Relaxed structures: Fm-3m MgO(100) on Fd-3m MgRh2O4(100)

4 cells of MgO(100) on 1 of MgRh2O4(100), with [01-1] along [011]; the film is strained by +1.9% and +1.9% in the plane and −0.8% along its normal. The learned potential PET-MAD placed the film on the substrate, for up to three pairs of terminations. DFT then relaxed up to 6 Å on each side of the interface, with the rest of the substrate held and the rest of the film rigid, and the same atoms of each slab alone.

The interface (47 Mg, 80 O and 22 Rh atoms), relaxed in r2SCAN+rVV10:
149
Lattice="6.029 0 0 0 6.029 0 0 0 56" pbc="T T F"
O 4.646 0.403 6.819
Rh 3.31 1.569 7.235
O 1.822 2.651 7.33
Mg 5.857 5.991 8.213
O 3.011 1.567 9.226
Rh 4.463 2.939 9.24
Rh 1.51 2.958 9.202
O 6.012 1.563 9.319
O 2.999 4.285 9.298
O 5.999 4.333 9.255
Mg 2.999 5.911 10.322
O 1.368 3.013 11.303
O 4.668 3.011 11.291
Rh 6.025 4.514 11.341
Rh 6.028 1.499 11.355
O 1.373 6.025 11.438
O 4.634 6.024 11.435
Mg 3.006 3.018 12.405
O 0 1.392 13.398
O 0 4.637 13.398
Rh 1.507 0 13.479
Rh 4.522 0 13.479
O 3.015 1.392 13.561
O 3.015 4.637 13.561
Mg 0 3.015 14.545
O 1.623 0 15.53
O 4.407 0 15.53
Rh 3.015 1.507 15.611
Rh 3.015 4.522 15.611
O 1.623 3.015 15.692
O 4.407 3.015 15.692
Mg 0 0 16.677
O 3.015 1.623 17.661
Rh 1.507 3.015 17.742
Rh 4.522 3.015 17.742
O 3.015 4.407 17.661
O 0 1.623 17.824
O 0 4.407 17.824
Mg 3.015 0 18.808
O 1.392 3.015 19.793
O 4.637 3.015 19.793
Rh 0 1.507 19.874
Rh 0 4.522 19.874
O 1.392 0 19.956
O 4.637 0 19.956
Mg 3.015 3.015 20.94
O 0 1.392 21.924
O 0 4.637 21.924
Rh 1.507 0 22.006
Rh 4.522 0 22.006
O 3.015 1.392 22.087
O 3.015 4.637 22.087
Mg 0 3.015 23.071
O 1.623 0 24.056
O 4.407 0 24.056
Rh 3.015 1.507 24.137
Rh 3.015 4.522 24.137
O 1.623 3.015 24.219
O 4.407 3.015 24.219
Mg 6.024 6.02 25.227
O 3.016 1.627 26.18
O 3.015 4.38 26.173
Rh 1.511 3.015 26.268
Rh 4.527 3.01 26.274
O 0.003 4.382 26.345
O 6.028 1.651 26.369
Mg 3.092 6.013 27.292
O 4.771 5.99 28.247
O 1.422 3.019 28.304
O 4.693 3.001 28.333
Rh 0.072 1.43 28.382
Rh 0.025 4.52 28.42
O 1.44 6.01 28.387
Mg 3.052 2.85 29.355
O 0.223 4.713 30.315
Rh 1.466 0.082 30.434
O 2.777 1.417 30.524
O 1.442 0.07 32.479
Mg 3.014 1.612 32.509
O 4.465 3.097 32.543
Mg 5.934 4.549 32.461
O 4.482 0.057 32.595
Mg 5.939 1.614 32.576
O 1.459 3.11 32.576
Mg 3.003 4.574 32.636
Mg 4.479 0.073 34.635
O 2.955 1.576 34.631
O 5.985 1.579 34.636
Mg 1.45 3.092 34.629
Mg 4.475 3.091 34.646
O 5.984 4.6 34.637
Mg 1.446 0.076 34.654
O 2.953 4.607 34.654
O 1.452 0.077 36.723
O 4.469 0.077 36.72
Mg 2.96 1.583 36.715
Mg 5.976 1.583 36.723
O 1.453 3.089 36.72
O 4.468 3.089 36.717
Mg 2.959 4.598 36.724
Mg 5.976 4.597 36.717
Mg 1.452 0.076 38.799
Mg 4.467 0.076 38.799
O 2.959 1.583 38.799
O 5.974 1.583 38.799
Mg 1.452 3.09 38.799
Mg 4.467 3.09 38.799
O 2.959 4.598 38.799
O 5.974 4.598 38.799
O 1.452 0.076 40.875
O 4.467 0.076 40.875
Mg 2.959 1.583 40.875
Mg 5.974 1.583 40.875
O 1.452 3.09 40.875
O 4.467 3.09 40.875
Mg 2.959 4.598 40.875
Mg 5.974 4.598 40.875
Mg 1.452 0.076 42.952
Mg 4.467 0.076 42.952
O 2.959 1.583 42.952
O 5.974 1.583 42.952
Mg 1.452 3.09 42.952
Mg 4.467 3.09 42.952
O 2.959 4.598 42.952
O 5.974 4.598 42.952
O 1.45 0.075 45.015
O 4.465 0.075 45.015
Mg 2.957 1.583 45.03
Mg 5.971 1.583 45.03
O 1.45 3.09 45.015
O 4.465 3.09 45.015
Mg 2.957 4.597 45.03
Mg 5.971 4.597 45.03
Mg 1.45 0.076 47.106
Mg 4.465 0.076 47.106
O 2.957 1.582 47.088
O 5.971 1.582 47.088
Mg 1.45 3.091 47.106
Mg 4.465 3.091 47.106
O 2.957 4.597 47.088
O 5.971 4.597 47.088
O 1.45 0.075 49.195
O 4.465 0.075 49.195
Mg 2.957 1.583 49.174
Mg 5.972 1.583 49.174
O 1.45 3.09 49.195
O 4.465 3.09 49.195
Mg 2.957 4.597 49.174
Mg 5.972 4.597 49.174

The strained slab of Fm-3m MgO(100) alone (36 Mg and 36 O atoms), relaxed in r2SCAN+rVV10:
72
Lattice="6.029 0 0 0 6.029 0 0 0 30.24" pbc="T T F"
O 1.434 0.073 6.783
O 4.448 0.073 6.783
Mg 2.941 1.58 6.826
Mg 5.956 1.58 6.826
O 1.434 3.087 6.783
O 4.448 3.087 6.783
Mg 2.941 4.595 6.826
Mg 5.956 4.595 6.826
Mg 1.434 0.073 8.882
Mg 4.449 0.073 8.882
O 2.941 1.58 8.89
O 5.956 1.58 8.89
Mg 1.434 3.087 8.882
Mg 4.449 3.087 8.882
O 2.941 4.595 8.89
O 5.956 4.595 8.89
O 1.434 0.073 10.965
O 4.449 0.073 10.965
Mg 2.941 1.58 10.966
Mg 5.956 1.58 10.966
O 1.434 3.087 10.965
O 4.449 3.087 10.965
Mg 2.941 4.595 10.966
Mg 5.956 4.595 10.966
Mg 1.434 0.073 13.044
Mg 4.449 0.073 13.044
O 2.942 1.58 13.044
O 5.956 1.58 13.044
Mg 1.434 3.087 13.044
Mg 4.449 3.087 13.044
O 2.942 4.595 13.044
O 5.956 4.595 13.044
O 1.434 0.073 15.12
O 4.449 0.073 15.12
Mg 2.942 1.58 15.12
Mg 5.956 1.58 15.12
O 1.434 3.087 15.12
O 4.449 3.087 15.12
Mg 2.942 4.595 15.12
Mg 5.956 4.595 15.12
Mg 1.434 0.073 17.196
Mg 4.449 0.073 17.196
O 2.942 1.58 17.196
O 5.956 1.58 17.196
Mg 1.434 3.087 17.196
Mg 4.449 3.087 17.196
O 2.942 4.595 17.196
O 5.956 4.595 17.196
O 1.432 0.072 19.259
O 4.447 0.072 19.259
Mg 2.939 1.58 19.275
Mg 5.953 1.58 19.275
O 1.432 3.087 19.259
O 4.447 3.087 19.259
Mg 2.939 4.594 19.275
Mg 5.953 4.594 19.275
O 2.939 1.579 21.333
O 5.953 1.579 21.333
O 2.939 4.594 21.333
O 5.953 4.594 21.333
Mg 1.432 0.073 21.351
Mg 4.447 0.073 21.351
Mg 1.432 3.088 21.351
Mg 4.447 3.088 21.351
O 1.433 0.072 23.44
O 4.447 0.072 23.44
Mg 2.939 1.58 23.419
Mg 5.954 1.58 23.419
O 1.433 3.087 23.44
O 4.447 3.087 23.44
Mg 2.939 4.594 23.419
Mg 5.954 4.594 23.419

The interface (47 Mg, 80 O and 22 Rh atoms), relaxed in r2SCAN+rVV10:
149
Lattice="6.029 0 0 0 6.029 0 0 0 56" pbc="T T F"
O 1.213 0.339 6.773
O 4.456 1.802 7.44
Rh 2.657 1.122 7.485
Mg 5.794 0.157 8.057
Rh 1.586 2.942 9.235
Rh 4.557 2.853 9.187
O 3.095 4.239 9.177
O 0.013 4.351 9.185
O 0.091 1.558 9.39
O 3.018 1.564 9.38
Mg 2.998 5.821 10.305
O 1.377 3.05 11.272
O 4.663 3.058 11.257
Rh 0.003 4.541 11.305
O 1.392 0.005 11.447
O 4.65 0.009 11.429
Rh 0.015 1.52 11.374
Mg 3.034 3.009 12.398
O 0 1.392 13.398
O 0 4.637 13.398
Rh 1.507 0 13.48
Rh 4.522 0 13.48
O 3.015 1.392 13.561
O 3.015 4.637 13.561
Mg 0 3.015 14.546
O 1.623 0 15.53
O 4.407 0 15.53
Rh 3.015 1.507 15.612
Rh 3.015 4.522 15.612
O 1.623 3.015 15.693
O 4.407 3.015 15.693
Mg 0 0 16.677
O 3.015 1.623 17.662
Rh 1.507 3.015 17.743
Rh 4.522 3.015 17.743
O 3.015 4.407 17.662
O 0 1.623 17.825
O 0 4.407 17.825
Mg 3.015 0 18.809
O 1.392 3.015 19.793
O 4.637 3.015 19.793
Rh 0 1.507 19.875
Rh 0 4.522 19.875
O 1.392 0 19.956
O 4.637 0 19.956
Mg 3.015 3.015 20.941
O 0 1.392 21.925
O 0 4.637 21.925
Rh 1.507 0 22.006
Rh 4.522 0 22.006
O 3.015 1.392 22.088
O 3.015 4.637 22.088
Mg 0 3.015 23.072
O 1.623 0 24.056
O 4.407 0 24.056
Rh 3.015 1.507 24.138
Rh 3.015 4.522 24.138
O 1.623 3.015 24.219
O 4.407 3.015 24.219
Mg 6.026 -0.001 25.226
O 3.012 1.637 26.18
O 3.012 4.391 26.18
Rh 1.503 3.015 26.268
Rh 4.522 3.014 26.291
O 6.027 1.645 26.378
O 6.027 4.383 26.377
Mg 3.092 6.028 27.321
O 4.726 0.002 28.347
O 1.392 3.016 28.258
O 1.427 0 28.409
Rh 0.033 1.463 28.405
O 4.664 3.015 28.352
Rh 0.032 4.569 28.406
Mg 2.978 3.009 29.405
Rh 1.522 6.021 30.442
O 2.367 1.6 30.574
O 2.385 4.422 30.575
O 1.245 6.021 32.49
Mg 2.79 1.561 32.594
O 4.279 3.007 32.649
Mg 2.791 4.455 32.595
Mg 5.736 1.536 32.695
O 1.187 3.008 32.744
Mg 5.736 4.479 32.695
O 4.3 6.023 32.666
O 2.751 1.489 34.723
O 5.779 1.48 34.749
Mg 1.252 3.007 34.741
Mg 4.255 3.007 34.741
O 2.751 4.526 34.723
O 5.778 4.535 34.749
Mg 4.257 6.022 34.72
Mg 1.264 6.022 34.756
Mg 2.76 1.498 36.816
Mg 5.772 1.496 36.817
O 1.253 3.007 36.817
O 4.264 3.007 36.81
Mg 2.76 4.517 36.816
Mg 5.772 4.518 36.817
O 1.255 6.022 36.822
O 4.262 6.022 36.819
O 2.759 1.5 38.895
O 5.774 1.5 38.895
Mg 1.252 3.007 38.895
Mg 4.266 3.007 38.895
O 2.759 4.514 38.895
O 5.774 4.514 38.895
Mg 1.252 6.022 38.895
Mg 4.266 6.022 38.895
Mg 2.759 1.5 40.971
Mg 5.774 1.5 40.971
O 1.252 3.007 40.971
O 4.266 3.007 40.971
Mg 2.759 4.514 40.971
Mg 5.774 4.514 40.971
O 1.252 6.022 40.971
O 4.266 6.022 40.971
O 2.759 1.5 43.048
O 5.774 1.5 43.048
Mg 1.252 3.007 43.048
Mg 4.266 3.007 43.048
O 2.759 4.514 43.048
O 5.774 4.514 43.048
Mg 1.252 6.022 43.048
Mg 4.266 6.022 43.048
Mg 2.756 1.5 45.126
Mg 5.771 1.5 45.126
O 1.25 3.006 45.111
O 4.264 3.006 45.111
Mg 2.756 4.514 45.126
Mg 5.771 4.514 45.126
O 1.25 6.021 45.111
O 4.264 6.021 45.111
O 2.756 1.499 47.184
O 5.771 1.499 47.184
Mg 1.25 3.007 47.203
Mg 4.264 3.007 47.203
O 2.756 4.514 47.184
O 5.771 4.514 47.184
Mg 1.25 6.022 47.203
Mg 4.264 6.022 47.203
Mg 2.757 1.5 49.27
Mg 5.771 1.5 49.27
O 1.25 3.007 49.291
O 4.265 3.007 49.291
Mg 2.757 4.514 49.27
Mg 5.771 4.514 49.27
O 1.25 6.021 49.291
O 4.265 6.021 49.291
